Relaxed crystal structures

BaZr2F10 (C2/c), relaxed in r2SCAN:
{"group": "C2/c", "cell": {"a": 6.074, "b": 15.644, "c": 8.779, "beta": 106.65}, "sites": [["Ba", "4e", 0, 0.0699, 0.25], ["Zr", "8f", 0.1874, 0.3447, 0.0972], ["F", "4e", 0, 0.2988, 0.25], ["F", "4e", 0, 0.7987, 0.25], ["F", "8f", 0.1121, 0.3602, 0.5636], ["F", "8f", 0.1487, 0.2068, 0.0701], ["F", "8f", 0.194, 0.0552, 1.0001], ["F", "8f", 0.2412, 0.4328, 0.2663]]}
